Relaxed surfaces of CaAu2Ge2 (I4/mmm)

Miller indices refer to the conventional cell with roughly a = 4.4 Å, c = 10.2 Å. A slab's termination, or an adsorbate's site, needn't be the most stable one. Unless it was free, the lattice is the bulk crystal's, which may come from another functional.

A (103) slab (8 Au, 4 Ca and 8 Ge atoms), relaxed in RPBE with the first 10 atoms held:
20
Lattice="4.5824 0 0 -2.2912 8.6216 0 0 0 24.7015" pbc="T T F"
Au 0 6.539 10.276
Ge 0 3.898 10.584
Ca 2.291 1.315 10.968
Ge 2.291 7.353 11.352
Au 2.291 4.712 11.659
Au 0 2.886 13.042
Ge 0 0.245 13.35
Ca 0 6.283 13.734
Ge 2.291 3.7 14.118
Au 2.291 1.059 14.425
Au 0 0.073 7.9
Au 2.291 1.818 7.935
Ge 0 7.59 7.892
Ge 0 2.909 8.19
Ca 2.291 5.239 8.469
Ca 0 2.359 16.232
Ge 2.291 4.689 16.511
Ge 2.291 0.008 16.81
Au 0 5.78 16.766
Au 2.291 7.525 16.801

A (103) slab (8 Au, 4 Ca and 8 Ge atoms), relaxed in RPBE with the first 10 atoms held:
20
Lattice="4.5824 0 0 -2.2912 8.6216 0 0 0 24.7015" pbc="T T F"
Ge 0 7.59 6.642
Au 0 0.073 6.65
Au 2.291 1.818 6.685
Ge 0 2.909 6.94
Ca 2.291 5.239 7.219
Au 0 6.539 9.026
Ge 0 3.898 9.334
Ca 2.291 1.315 9.718
Ge 2.291 7.353 10.102
Au 2.291 4.712 10.409
Au 0 2.721 11.766
Ge 0 0.115 12.151
Ca 0 6.154 12.451
Ge 2.291 3.663 12.88
Au 2.291 0.861 13.189
Ca 0 2.268 14.947
Ge 2.291 4.606 15.279
Au 0 5.7 15.534
Au 2.291 7.442 15.637
Ge 0 8.531 15.599

A (103) slab with H added as an adsorbate (16 Au, 8 Ca, 16 Ge and 1 H atoms), relaxed in RPBE with the first 20 atoms held:
41
Lattice="2.2912 8.6216 0 -9.1649 0 0 0 0 24.7015" pbc="T T F"
Ge -4.582 7.59 6.642
Ge 0 7.59 6.642
Au -4.582 0.073 6.65
Au 0 0.073 6.65
Au -6.874 1.818 6.685
Au -2.291 1.818 6.685
Ge -4.582 2.909 6.94
Ge 0 2.909 6.94
Ca -6.874 5.239 7.219
Ca -2.291 5.239 7.219
Au -4.582 6.539 9.026
Au 0 6.539 9.026
Ge -4.582 3.898 9.334
Ge 0 3.898 9.334
Ca -6.874 1.315 9.718
Ca -2.291 1.315 9.718
Ge -6.874 7.353 10.102
Ge -2.291 7.353 10.102
Au -6.874 4.712 10.409
Au -2.291 4.712 10.409
Au -4.494 2.785 11.819
Au 0.071 2.811 11.838
Ge -4.547 0.15 12.117
Ge 0.029 0.155 12.11
Ca 0.031 6.193 12.441
Ca -4.572 6.185 12.484
Ge -6.803 3.726 12.916
Ge -2.214 3.718 12.918
Au -6.841 0.91 13.084
Au -2.262 0.92 13.182
Ca -4.597 2.304 14.991
Ca 0.116 2.31 14.999
Ge -2.166 4.594 15.335
Ge -6.877 4.708 15.288
Ge -6.821 0.062 15.545
Au 0.029 5.875 15.529
Ge 0.072 8.545 15.549
Au -4.495 5.577 15.587
Au -6.736 7.464 15.556
Au -2.307 7.504 15.623
H -6.867 1.487 16.407

A (103) slab with H added as an adsorbate (16 Au, 8 Ca, 16 Ge and 1 H atoms), relaxed in RPBE with the first 20 atoms held:
41
Lattice="2.2912 8.6216 0 -9.1649 0 0 0 0 24.7015" pbc="T T F"
Ge -4.582 7.59 6.642
Ge 0 7.59 6.642
Au -4.582 0.073 6.65
Au 0 0.073 6.65
Au -6.874 1.818 6.685
Au -2.291 1.818 6.685
Ge -4.582 2.909 6.94
Ge 0 2.909 6.94
Ca -6.874 5.239 7.219
Ca -2.291 5.239 7.219
Au -4.582 6.539 9.026
Au 0 6.539 9.026
Ge -4.582 3.898 9.334
Ge 0 3.898 9.334
Ca -6.874 1.315 9.718
Ca -2.291 1.315 9.718
Ge -6.874 7.353 10.102
Ge -2.291 7.353 10.102
Au -6.874 4.712 10.409
Au -2.291 4.712 10.409
Au 0.343 2.588 11.569
Au -4.356 2.715 11.742
Ge -4.72 0.171 12.104
Ge -0.113 0.118 12.172
Ca 0.031 6.075 12.447
Ca -4.643 6.266 12.453
H -0.826 3.532 12.932
Ge -6.682 3.68 12.883
Ge -2.461 3.993 13.063
Au -2.433 0.61 13.195
Au -6.977 0.828 13.286
Ca -4.579 2.211 14.939
Ca -0.138 2.27 14.868
Ge -6.938 4.662 15.216
Ge -2.377 4.632 15.543
Au -4.657 5.766 15.617
Au -0.073 5.755 15.585
Au -6.942 7.459 15.718
Ge -4.654 8.559 15.698
Ge -0.057 8.567 15.693
Au -2.354 7.479 15.87

A (103) slab with S added as an adsorbate (16 Au, 8 Ca, 16 Ge and 1 S atoms), relaxed in RPBE with the first 20 atoms held:
41
Lattice="2.2912 8.6216 0 -9.1649 0 0 0 0 24.7015" pbc="T T F"
Ge -4.582 7.59 6.642
Ge 0 7.59 6.642
Au -4.582 0.073 6.65
Au 0 0.073 6.65
Au -6.874 1.818 6.685
Au -2.291 1.818 6.685
Ge -4.582 2.909 6.94
Ge 0 2.909 6.94
Ca -6.874 5.239 7.219
Ca -2.291 5.239 7.219
Au -4.582 6.539 9.026
Au 0 6.539 9.026
Ge -4.582 3.898 9.334
Ge 0 3.898 9.334
Ca -6.874 1.315 9.718
Ca -2.291 1.315 9.718
Ge -6.874 7.353 10.102
Ge -2.291 7.353 10.102
Au -6.874 4.712 10.409
Au -2.291 4.712 10.409
Au -4.543 2.821 11.886
Au 0.133 2.818 11.853
Ge -4.56 0.14 12.13
Ge -9.107 0.175 12.109
Ca -4.553 6.201 12.435
Ca 0.014 6.21 12.488
Ge -2.205 3.695 12.896
Au -2.248 0.898 13.049
Ge -6.795 3.773 12.953
Au -6.832 0.969 13.137
Ca -4.468 2.302 15.115
Ca 0.009 2.286 15.097
Ge -2.266 4.72 15.246
Ge -6.768 4.582 15.393
Au -2.187 7.49 15.428
Au -4.527 5.817 15.517
Au -6.863 7.406 15.488
Ge -4.534 8.54 15.486
Ge 0.08 8.621 15.519
Au 0.073 5.604 15.586
S -2.226 1.955 16.763

A (103) slab with S added as an adsorbate (16 Au, 8 Ca, 16 Ge and 1 S atoms), relaxed in RPBE with the first 20 atoms held:
41
Lattice="2.2912 8.6216 0 -9.1649 0 0 0 0 24.7015" pbc="T T F"
Ge -4.582 7.59 6.642
Ge 0 7.59 6.642
Au -4.582 0.073 6.65
Au 0 0.073 6.65
Au -6.874 1.818 6.685
Au -2.291 1.818 6.685
Ge -4.582 2.909 6.94
Ge 0 2.909 6.94
Ca -6.874 5.239 7.219
Ca -2.291 5.239 7.219
Au -4.582 6.539 9.026
Au 0 6.539 9.026
Ge -4.582 3.898 9.334
Ge 0 3.898 9.334
Ca -6.874 1.315 9.718
Ca -2.291 1.315 9.718
Ge -6.874 7.353 10.102
Ge -2.291 7.353 10.102
Au -6.874 4.712 10.409
Au -2.291 4.712 10.409
Au -4.548 2.717 11.824
Au 0.125 2.709 11.799
Ge -9.105 0.1 12.165
Ge -4.578 0.087 12.169
Ca -4.598 6.144 12.425
Ca 0.046 6.127 12.401
Ge -2.215 3.596 12.833
Ge -6.8 3.713 12.884
Au -2.266 0.825 13.07
Au -6.833 0.905 13.229
Ca -4.479 2.295 15.087
Ca 0.009 2.305 15.066
Ge -6.789 4.72 15.228
Ge -2.245 4.664 15.248
Au -4.476 5.845 15.513
Au 0.034 5.765 15.485
Ge 0.095 8.58 15.494
Ge -6.841 0.002 15.646
Au -6.81 7.454 15.599
Au -2.222 7.617 15.781
S -2.222 2.794 16.667
